Relaxed structures: LiCd2GaSe3S

The Ga and Cd atoms of LiCd2GaSe3S were arranged in different patterns on the sites that they share. All patterns used one cell of 16 atoms with 6 of these sites, and the atoms and the lattice relaxed.

LiCd2GaSe3S (Cm), Cm order with 67% unlike pairs, relaxed in HSE06 (VASP):
{"group": "Cm", "cell": {"a": 8.43, "b": 8.425, "c": 7.072, "beta": 126.1}, "sites": [["Cd", "4b", 0.0041, 0.2559, 0.5065], ["Ga", "2a", 0.0056, 0.5, 0.9967], ["Li", "2a", 0.4829, 0.5, 0.9893], ["S", "2a", 0.1207, 0.5, 0.7721], ["Se", "2a", 0.151, 0, 0.7752], ["Se", "4b", 0.1158, 0.2595, 0.2268]]}

LiCd2GaSe3S (Cm), Cm order with 67% unlike pairs, relaxed in PBEsol (GPAW):
{"group": "Cm", "cell": {"a": 8.389, "b": 8.359, "c": 7.008, "beta": 126.23}, "sites": [["Cd", "4b", 0.0052, 0.2558, 0.5068], ["Ga", "2a", 0.0055, 0.5, 0.9983], ["Li", "2a", 0.4794, 0.5, 0.9859], ["S", "2a", 0.1203, 0.5, 0.7684], ["Se", "2a", 0.1481, 0, 0.7746], ["Se", "4b", 0.1181, 0.2565, 0.2296]]}

LiCd2GaSe3S (Cm), Cm order with 67% unlike pairs, relaxed in r2SCAN (VASP):
{"group": "Cm", "cell": {"a": 8.423, "b": 8.415, "c": 7.061, "beta": 126.17}, "sites": [["Cd", "4b", 0.004, 0.2563, 0.5067], ["Ga", "2a", 0.0054, 0.5, 0.9967], ["Li", "2a", 0.4834, 0.5, 0.9888], ["S", "2a", 0.1218, 0.5, 0.7732], ["Se", "2a", 0.1507, 0, 0.7753], ["Se", "4b", 0.1153, 0.2591, 0.2263]]}

LiCd2GaSe3S (P1), relaxed in PBEsol (GPAW):
16
Lattice="2.9421 2.9128 -5.732 2.9129 2.9398 5.7309 5.9039 -5.9014 -0.0298" pbc="T T T"
Cd 5.901 -2.982 -2.839
Cd 8.848 -0.006 -2.758
Se 4.414 1.598 -1.482
S 7.45 -1.612 -1.358
Ga 8.876 -2.899 -0.084
Li 5.915 -0.128 -0.107
Cd 8.678 2.912 -0.003
Se 10.272 -1.481 1.248
Se 7.23 1.326 1.398
Se 1.589 1.487 1.353
Se 4.326 -1.365 1.495
Cd 5.756 2.857 2.816
Ga 2.979 0.109 2.859
S 4.254 1.417 4.247
Se 7.434 -1.51 4.488
Li 3.036 2.853 5.672

LiCd2GaSe3S (P1), relaxed in r2SCAN (VASP):
16
Lattice="2.9594 2.9378 -5.7557 2.9425 2.9601 5.7584 5.9439 -5.9399 -0.021" pbc="T T T"
Cd 5.954 -3.004 -2.844
Cd 8.913 -0.005 -2.769
Se 4.451 1.641 -1.49
S 7.514 -1.631 -1.322
Ga 8.939 -2.917 -0.079
Li 5.964 -0.109 -0.08
Cd 8.741 2.946 -0.003
Se 10.34 -1.514 1.247
Se 1.631 1.483 1.343
Se 7.295 1.339 1.416
Se 4.346 -1.352 1.517
Cd 5.805 2.879 2.842
Ga 3.006 0.12 2.873
S 4.252 1.424 4.258
Se 7.495 -1.523 4.514
Li 3.044 2.869 5.703

LiCd2GaSe3S (Cm), Cm order with 50% unlike pairs, relaxed in HSE06 (VASP):
{"group": "Cm", "cell": {"a": 11.959, "b": 8.121, "c": 8.29, "beta": 90.21}, "sites": [["Cd", "2a", 0.0029, 0.5, 0.003], ["Cd", "2a", 0.0031, 0, 0.5125], ["Cd", "4b", 0.2394, 0.2548, 0.2521], ["Ga", "4b", 0.2575, 0.2438, 0.7518], ["Li", "2a", 0.0057, 0.5, 0.4992], ["Li", "2a", 0.0062, 0, 0.974], ["S", "2a", 0.1122, 0.5, 0.2603], ["S", "2a", 0.1454, 0, 0.7544], ["Se", "2a", 0.1072, 0, 0.2375], ["Se", "2a", 0.1392, 0.5, 0.7433], ["Se", "4b", 0.3709, 0.2615, 0.9884], ["Se", "4b", 0.3712, 0.2381, 0.5156]]}

LiCd2GaSe3S (Cm), Cm order with 50% unlike pairs, relaxed in PBEsol (GPAW):
{"group": "Cm", "cell": {"a": 11.856, "b": 8.073, "c": 8.223, "beta": 90.36}, "sites": [["Cd", "2a", 0.002, 0.5, 0.0024], ["Cd", "2a", 0.0027, 0, 0.5135], ["Cd", "4b", 0.2393, 0.2545, 0.2523], ["Ga", "4b", 0.2571, 0.2448, 0.7521], ["Li", "2a", 0.0066, 0.5, 0.4966], ["Li", "2a", 0.0074, 0, 0.974], ["S", "2a", 0.1136, 0.5, 0.2576], ["S", "2a", 0.1433, 0, 0.7537], ["Se", "2a", 0.1073, 0, 0.2392], ["Se", "2a", 0.1364, 0.5, 0.7432], ["Se", "4b", 0.3719, 0.2619, 0.9922], ["Se", "4b", 0.3721, 0.2383, 0.5132]]}

LiCd2GaSe3S (Cm), Cm order with 50% unlike pairs, relaxed in r2SCAN (VASP):
{"group": "Cm", "cell": {"a": 11.934, "b": 8.11, "c": 8.279, "beta": 90.16}, "sites": [["Cd", "2a", 0.0034, 0.5, 0.0028], ["Cd", "2a", 0.0038, 0, 0.5135], ["Cd", "4b", 0.2398, 0.2549, 0.2518], ["Ga", "4b", 0.2574, 0.2439, 0.7513], ["Li", "2a", 0.0052, 0.5, 0.4998], ["Li", "2a", 0.0054, 0, 0.9752], ["S", "2a", 0.1119, 0.5, 0.2609], ["S", "2a", 0.1451, 0, 0.7557], ["Se", "2a", 0.1069, 0, 0.2373], ["Se", "2a", 0.1389, 0.5, 0.7424], ["Se", "4b", 0.371, 0.2615, 0.9879], ["Se", "4b", 0.3714, 0.2381, 0.5152]]}

LiCd2GaSe3S (Cc), relaxed in PBEsol (GPAW):
{"group": "Cc", "cell": {"a": 11.931, "b": 8.121, "c": 8.154, "beta": 90.33}, "sites": [["Cd", "4a", 0.0028, 0.0087, 0.7534], ["Cd", "4a", 0.2493, 0.2313, 0.0076], ["Ga", "4a", 0.4898, 0.0021, 0.2516], ["Li", "4a", 0.2589, 0.2597, 0.4853], ["S", "4a", 0.3805, 0.236, 0.2537], ["Se", "4a", 0.1133, 0.499, 0.0023], ["Se", "4a", 0.1305, 0.0288, 0.503], ["Se", "4a", 0.3748, 0.2428, 0.7431]]}

LiCd2GaSe3S (Cc), relaxed in r2SCAN (VASP):
{"group": "Cc", "cell": {"a": 12.014, "b": 8.19, "c": 8.187, "beta": 90.15}, "sites": [["Cd", "4a", 0.0024, 0.0089, 0.7522], ["Cd", "4a", 0.2494, 0.2325, 0.0076], ["Ga", "4a", 0.4895, 0.0035, 0.2516], ["Li", "4a", 0.2583, 0.2564, 0.4875], ["S", "4a", 0.3811, 0.2328, 0.2559], ["Se", "4a", 0.1119, 0.4994, 0.5017], ["Se", "4a", 0.1309, 0.0276, 0.5014], ["Se", "4a", 0.3765, 0.2397, 0.7421]]}
